Relaxed structures: P63/mmc NiAs(10-10) on Fd-3m ZnAl2S4(110)

4 cells of NiAs(10-10) on 1 of ZnAl2S4(110), with [1-210] along [1-10]; the film is strained by −0.2% and −1.8% in the plane and +1.1% along its normal. The learned potential PET-MAD placed the film on the substrate, for up to three pairs of terminations. DFT then relaxed up to 6 Å on each side of the interface, with the rest of the substrate held and the rest of the film rigid, and the same atoms of each slab alone.

The interface (24 Al, 32 As, 32 Ni, 48 S and 12 Zn atoms), relaxed in r2SCAN+rVV10:
148
Lattice="7.0583 0 0 0 9.9819 0 0 0 48" pbc="T T F"
S 7.057 0.901 6.779
S 7.054 6.536 7.261
Al 7.054 8.889 7.567
Zn 7.057 2.343 8.591
S 1.841 3.848 8.767
S 5.213 3.845 8.767
S 1.697 8.528 9.049
S 5.356 8.527 9.047
Al 1.514 6.059 9.066
Al 5.539 6.056 9.064
Zn 3.528 9.706 9.426
Al 3.527 3.751 10.39
S 3.527 6.124 10.402
S 0 1.146 10.774
S 3.529 1.405 10.811
S 7.056 6.344 10.775
Al 0 8.763 10.811
Al 1.746 1.295 12.444
Al 5.314 1.297 12.444
S 1.934 3.66 12.403
S 5.12 3.66 12.403
Zn 3.529 7.4 12.39
S 1.674 8.834 12.484
S 5.381 8.836 12.483
Zn 7.057 4.832 12.575
S 0 1.156 14.076
S 3.529 1.339 14.076
Al 3.529 3.743 14.206
Al 0 8.734 14.206
S 3.529 6.147 14.335
S 0 6.33 14.335
Zn 3.529 0 15.97
Zn 0 2.495 15.97
S 1.894 3.835 15.97
S 5.164 3.835 15.97
Al 1.765 6.239 15.97
Al 5.294 6.239 15.97
S 1.635 8.642 15.97
S 5.423 8.642 15.97
S 3.529 6.147 17.605
S 0 6.33 17.605
Al 3.529 3.743 17.735
Al 0 8.734 17.735
S 0 1.156 17.865
S 3.529 1.339 17.865
Al 1.765 1.248 19.499
Al 5.294 1.248 19.499
S 1.894 3.651 19.499
S 5.164 3.651 19.499
Zn 0 4.991 19.499
Zn 3.529 7.486 19.499
S 1.635 8.826 19.499
S 5.423 8.826 19.499
S 0 1.156 21.134
S 3.529 1.339 21.134
Al 3.529 3.743 21.264
Al 0 8.734 21.264
S 3.529 6.147 21.394
S 0 6.33 21.394
Zn 3.539 9.85 22.912
S 5.187 3.848 23.011
S 1.883 3.851 23.02
Al 1.779 6.266 23.03
Al 5.287 6.263 23.032
S 1.606 8.646 23.045
Zn 0.007 2.468 23.055
S 5.469 8.642 23.053
S 3.55 1.372 24.685
Al 3.541 3.795 24.747
S 3.536 6.167 24.695
S 0.01 6.357 24.666
S 0.029 1.186 25.036
Al 0.023 8.753 24.961
Zn 0.035 4.681 26.124
Al 2.026 1.113 26.385
Al 5.094 1.114 26.369
S 1.924 3.58 26.537
S 5.194 3.581 26.503
S 1.653 8.866 26.626
S 5.452 8.869 26.619
Zn 3.555 7.54 26.674
S 3.575 1.341 28.131
Al 3.595 3.813 28.263
S 3.605 6.105 28.527
As 5.517 8.24 29.948
As 1.845 8.419 29.964
As 5.453 3.247 30.074
As 1.877 3.314 30.119
Ni 3.611 6.957 30.7
Ni 0.201 7.049 31.023
Ni 0.167 1.983 31.087
Ni 3.731 9.387 31.101
Ni 3.641 1.977 31.162
Ni 3.709 4.415 31.228
Ni 0.101 4.475 31.177
Ni 0.086 9.458 31.176
As 1.913 5.729 31.936
As 5.427 5.839 31.903
As 1.918 0.669 31.962
As 5.425 0.776 31.985
As 3.672 8.085 33.014
As 0.145 3.2 33.13
As 0.146 8.153 33.114
As 3.675 3.185 33.169
Ni 1.908 1.933 34.133
Ni 1.908 4.442 34.145
Ni 5.441 4.444 34.129
Ni 1.914 6.916 34.114
Ni 5.432 6.919 34.114
Ni 1.927 9.423 34.089
Ni 5.419 9.424 34.075
Ni 5.441 1.938 34.15
As 0.145 0.685 35.174
As 3.674 0.685 35.174
As 0.145 5.676 35.174
As 3.674 5.676 35.174
As 1.909 3.181 36.185
As 5.438 3.181 36.185
As 1.909 8.172 36.185
As 5.438 8.172 36.185
Ni 0.144 1.939 37.241
Ni 3.673 1.939 37.241
Ni 0.145 4.423 37.241
Ni 3.675 4.423 37.241
Ni 0.144 6.93 37.241
Ni 3.673 6.93 37.241
Ni 0.145 9.414 37.241
Ni 3.675 9.414 37.241
As 1.909 0.685 38.24
As 5.439 0.685 38.24
As 1.909 5.676 38.24
As 5.439 5.676 38.24
As 0.143 3.18 39.393
As 3.672 3.18 39.393
As 0.143 8.171 39.393
As 3.672 8.171 39.393
Ni 1.909 1.891 40.233
Ni 5.438 1.891 40.233
Ni 1.908 4.465 40.231
Ni 5.437 4.465 40.231
Ni 1.909 6.883 40.233
Ni 5.438 6.883 40.233
Ni 1.908 9.455 40.231
Ni 5.437 9.455 40.231
As 0.144 0.682 41.317
As 3.674 0.682 41.317
As 0.144 5.673 41.317
As 3.674 5.673 41.317

The strained slab of P63/mmc NiAs(10-10) alone (32 As and 32 Ni atoms), relaxed in r2SCAN+rVV10:
64
Lattice="7.0583 0 0 0 9.9819 0 0 0 25.6" pbc="T T F"
As 5.46 2.915 7.117
As 1.93 3.555 7.117
As 5.46 7.906 7.117
As 1.93 8.545 7.117
Ni 0.446 2.033 8.225
Ni 3.416 2.033 8.225
Ni 3.975 4.438 8.224
Ni 6.944 4.438 8.225
Ni 0.445 7.024 8.226
Ni 3.416 7.024 8.226
Ni 3.975 9.428 8.224
Ni 6.945 9.429 8.225
As 1.931 0.457 9.041
As 5.46 1.022 9.043
As 1.931 5.448 9.041
As 5.46 6.012 9.044
As 0.167 3.235 10.231
As 3.696 3.236 10.23
As 0.167 8.226 10.231
As 3.696 8.227 10.231
Ni 1.932 1.972 11.23
Ni 5.461 4.502 11.228
Ni 1.932 6.963 11.23
Ni 5.461 9.492 11.229
Ni 5.46 1.996 11.266
Ni 1.931 4.478 11.265
Ni 5.46 6.987 11.267
Ni 1.931 9.469 11.265
As 0.167 0.742 12.295
As 3.696 0.742 12.295
As 0.167 5.733 12.295
As 3.696 5.733 12.295
As 1.932 3.237 13.306
As 5.461 3.237 13.306
As 1.932 8.228 13.306
As 5.461 8.228 13.306
Ni 0.166 1.996 14.362
Ni 3.695 1.996 14.362
Ni 0.168 4.479 14.362
Ni 3.697 4.479 14.362
Ni 0.166 6.987 14.362
Ni 3.695 6.987 14.362
Ni 0.168 9.47 14.362
Ni 3.697 9.47 14.362
As 1.932 0.742 15.361
As 5.461 0.742 15.361
As 1.932 5.733 15.361
As 5.461 5.733 15.361
As 0.165 3.236 16.514
As 3.695 3.236 16.514
As 0.165 8.227 16.514
As 3.695 8.227 16.514
Ni 1.931 1.948 17.354
Ni 5.46 1.948 17.354
Ni 1.93 4.521 17.353
Ni 5.459 4.521 17.353
Ni 1.931 6.939 17.354
Ni 5.46 6.939 17.354
Ni 1.93 9.512 17.353
Ni 5.459 9.512 17.353
As 0.167 0.739 18.438
As 3.696 0.739 18.438
As 0.167 5.729 18.438
As 3.696 5.729 18.438
